Relaxed structures: Fm-3m LiBr(100) on P-3m1 Ho2O2Se(01-11)

4 cells of LiBr(100) on 2 of Ho2O2Se(01-11), with [011] along [2-1-10]; the film is strained by −1.5% and −2.5% in the plane and +1.6% along its normal. The learned potential PET-MAD placed the film on the substrate, for up to three pairs of terminations. DFT then relaxed up to 6 Å on each side of the interface, with the rest of the substrate held and the rest of the film rigid, and the same atoms of each slab alone.

The interface (28 Br, 28 Ho, 28 Li, 28 O and 14 Se atoms), relaxed in r2SCAN+rVV10:
126
Lattice="3.7897 0 0 0 15.0004 0 0 0 51.2" pbc="T T F"
O 1.893 4.441 6.51
O 3.788 11.941 6.51
Se 1.895 1.098 6.984
Se 0.001 8.598 6.984
Ho 3.788 3.452 7.107
Ho 1.893 10.952 7.107
Ho 1.894 6.398 7.474
Ho 3.789 13.899 7.474
O 0 5.446 8.215
O 1.895 12.946 8.215
O 0.002 2.909 9.305
O 1.896 10.41 9.305
Ho 1.895 1.916 10.041
Ho 0 9.416 10.041
Se 1.895 7.193 10.239
Se 0 14.693 10.239
Ho 0.002 4.932 10.374
Ho 1.897 12.432 10.374
O 1.897 3.935 11.08
O 0.002 11.435 11.08
O 1.895 1.473 12.331
O 0 8.973 12.331
Ho 0 0.49 13.069
Ho 1.895 7.99 13.069
Se 0 5.745 13.193
Se 1.895 13.245 13.193
Ho 1.895 3.499 13.316
Ho 0 10.999 13.316
O 0 2.516 14.054
O 1.895 10.016 14.054
O 0 0.037 15.282
O 1.895 7.537 15.282
Ho 0 6.554 16.02
Ho 1.895 14.054 16.02
Se 1.895 4.308 16.143
Se 0 11.809 16.143
Ho 0 2.063 16.267
Ho 1.895 9.563 16.267
O 1.895 1.079 17.006
O 0 8.58 17.006
O 0 6.101 18.233
O 1.895 13.601 18.233
Ho 1.895 5.118 18.971
Ho 0 12.618 18.971
Se 0 2.872 19.095
Se 1.895 10.373 19.095
Ho 1.895 0.627 19.219
Ho 0 8.127 19.219
O 1.895 7.144 19.957
O 0 14.644 19.957
O 1.915 4.67 21.175
O 3.769 12.17 21.175
Ho 0.019 3.681 21.895
Ho 1.875 11.181 21.895
Se 1.893 1.431 22.043
Se 0.001 8.931 22.043
Ho 1.919 6.694 22.185
Ho 3.764 14.194 22.185
O 0.03 5.708 22.888
O 1.864 13.208 22.888
O 0.043 3.197 24.067
O 1.851 10.697 24.067
Ho 1.911 2.261 24.826
Ho 3.772 9.761 24.826
Se 3.728 0.007 25.086
Ho 0.078 5.226 25.074
Se 1.955 7.507 25.087
Ho 1.815 12.726 25.073
O 1.985 4.274 25.696
O 3.699 11.774 25.695
Li 2.094 4.229 27.58
Li 3.588 11.73 27.579
Li 3.43 0.156 27.725
Li 2.251 7.657 27.728
Br 1.494 1.899 27.826
Br 0.397 9.4 27.827
Br 0.233 5.762 28.07
Br 1.659 13.262 28.068
Br 3.008 0.148 30.86
Br 2.778 3.879 30.924
Br 2.668 7.648 30.859
Br 2.897 11.379 30.925
Li 0.993 2.027 31.008
Li 0.827 5.753 31.014
Li 0.892 9.527 31.007
Li 1.058 13.253 31.015
Li 2.836 0.138 33.682
Br 0.941 2.014 33.682
Li 2.836 3.889 33.682
Br 0.941 5.764 33.682
Li 2.836 7.639 33.682
Br 0.941 9.514 33.682
Li 2.836 11.389 33.682
Br 0.941 13.264 33.682
Br 2.836 0.138 36.447
Li 0.941 2.014 36.447
Br 2.836 3.889 36.447
Li 0.941 5.764 36.447
Br 2.836 7.639 36.447
Li 0.941 9.514 36.447
Br 2.836 11.389 36.447
Li 0.941 13.264 36.447
Li 2.836 0.138 39.212
Br 0.941 2.014 39.212
Li 2.836 3.889 39.212
Br 0.941 5.764 39.212
Li 2.836 7.639 39.212
Br 0.941 9.514 39.212
Li 2.836 11.389 39.212
Br 0.941 13.264 39.212
Br 2.843 0.136 41.928
Br 2.843 3.886 41.928
Br 2.843 7.636 41.928
Br 2.843 11.386 41.928
Li 0.955 2.019 42.022
Li 0.955 5.769 42.022
Li 0.955 9.519 42.022
Li 0.955 13.269 42.022
Li 2.833 0.139 44.501
Li 2.833 3.889 44.501
Li 2.833 7.639 44.501
Li 2.833 11.389 44.501
Br 0.938 2.01 44.752
Br 0.938 5.76 44.752
Br 0.938 9.51 44.752
Br 0.938 13.26 44.752

The strained slab of Fm-3m LiBr(100) alone (28 Br and 28 Li atoms), relaxed in r2SCAN+rVV10:
56
Lattice="3.7897 0 0 0 15.0004 0 0 0 30.24" pbc="T T F"
Br 0.948 2.035 6.808
Br 0.945 5.787 6.804
Br 0.949 9.535 6.807
Br 0.952 13.286 6.806
Li 2.848 0.169 7.069
Li 2.846 3.922 7.07
Li 2.834 7.67 7.067
Li 2.836 11.422 7.069
Li 0.939 2.045 9.526
Li 0.939 5.793 9.529
Li 0.94 9.545 9.525
Li 0.941 13.294 9.53
Br 2.838 0.162 9.642
Br 2.834 3.915 9.644
Br 2.833 7.662 9.641
Br 2.838 11.416 9.645
Li 2.836 0.165 12.365
Br 0.941 2.04 12.365
Li 2.836 3.915 12.365
Br 0.941 5.79 12.365
Li 2.836 7.665 12.365
Br 0.941 9.541 12.365
Li 2.836 11.416 12.365
Br 0.941 13.291 12.365
Br 2.836 0.165 15.13
Li 0.941 2.04 15.13
Br 2.836 3.915 15.13
Li 0.941 5.79 15.13
Br 2.836 7.665 15.13
Li 0.941 9.541 15.13
Br 2.836 11.416 15.13
Li 0.941 13.291 15.13
Li 2.836 0.165 17.895
Br 0.941 2.04 17.895
Li 2.836 3.915 17.895
Br 0.941 5.79 17.895
Li 2.836 7.665 17.895
Br 0.941 9.541 17.895
Li 2.836 11.416 17.895
Br 0.941 13.291 17.895
Br 2.842 0.163 20.611
Br 2.842 3.913 20.611
Br 2.842 7.663 20.611
Br 2.842 11.413 20.611
Li 0.954 2.046 20.705
Li 0.954 5.796 20.705
Li 0.954 9.546 20.705
Li 0.954 13.296 20.705
Li 2.833 0.166 23.184
Li 2.833 3.916 23.184
Li 2.833 7.666 23.184
Li 2.833 11.416 23.184
Br 0.938 2.036 23.436
Br 0.938 5.787 23.436
Br 0.938 9.537 23.436
Br 0.938 13.287 23.436
